Relaxed crystal structures

BaMnSe3 (C2/c), relaxed in r2SCAN+rVV10:
{"group": "C2/c", "cell": {"a": 6.941, "b": 11.936, "c": 6.115, "beta": 97.02}, "sites": [["Ba", "4e", 0, 0.3297, 0.25], ["Mn", "4a", 0, 0, 0], ["Se", "4e", 0, 0.8345, 0.25], ["Se", "8f", 0.2476, 0.0797, 0.2839]]}

CsSmMnSe3 (Cmcm), relaxed in r2SCAN+rVV10:
{"group": "Cmcm", "cell": {"a": 4.231, "b": 15.733, "c": 11.189}, "sites": [["Cs", "4c", 0, 0.2606, 0.25], ["Sm", "4a", 0, 0, 0], ["Mn", "4c", 0, 0.5403, 0.25], ["Se", "4c", 0, 0.947, 0.25], ["Se", "8f", 0, 0.3786, 0.5593]]}

MnGe2Se4 (Pnma), relaxed in r2SCAN+rVV10:
{"group": "Pnma", "cell": {"a": 13.196, "b": 8.332, "c": 6.306}, "sites": [["Mn", "4a", 0, 0, 0], ["Ge", "4c", 0.2413, 0.25, 0.5079], ["Ge", "4c", 0.4153, 0.25, 0.1048], ["Se", "4c", 0.4266, 0.25, 0.7343], ["Se", "4c", 0.5754, 0.25, 0.2762], ["Se", "8d", 0.3303, 0.0293, 0.2653]]}

MnGe2Se4 (Pnma), relaxed in r2SCANh:
{"group": "Pnma", "cell": {"a": 13.519, "b": 8.507, "c": 6.285}, "sites": [["Mn", "4a", 0, 0, 0], ["Ge", "4c", 0.2517, 0.25, 0.5169], ["Ge", "4c", 0.4155, 0.25, 0.1106], ["Se", "4c", 0.4278, 0.25, 0.7386], ["Se", "4c", 0.572, 0.25, 0.2738], ["Se", "8d", 0.3308, 0.0359, 0.2693]]}

Mn2AlCr3Se8 (R-3m), relaxed in r2SCAN+rVV10:
{"group": "R-3m", "cell": {"a": 7.525, "c": 18.334}, "sites": [["Mn", "6c", 0, 0, 0.3758], ["Al", "3a", 0, 0, 0], ["Cr", "9d", 0.5, 0, 0.5], ["Se", "6c", 0, 0, 0.2397], ["Se", "18h", 0.1525, 0.8475, 0.0868]]}

CuMnGaSe3 (Cm), relaxed in r2SCAN+rVV10:
{"group": "Cm", "cell": {"a": 13.25, "b": 3.962, "c": 5.701, "beta": 115.43}, "sites": [["Cu", "2a", 0, 0, 0], ["Mn", "2a", 0.3329, 0, 0.3249], ["Ga", "2a", 0.6609, 0, 0.6384], ["Se", "2a", 0.1583, 0, 0.8946], ["Se", "2a", 0.501, 0, 0.2329], ["Se", "2a", 0.8335, 0, 0.5939]]}

CuMnGaSe3 (I-42d), relaxed in r2SCAN+rVV10:
{"group": "I-42d", "cell": {"a": 5.626, "c": 34.022}, "sites": [["Mn", "4a", 0, 0, 0], ["Mn", "4b", 0, 0, 0.5], ["Cu", "8c", 0, 0, 0.1659], ["Ga", "8c", 0, 0, 0.3354], ["Se", "8d", 0.2419, 0.25, 0.125], ["Se", "16e", 0.2503, 0.752, 0.0446]]}
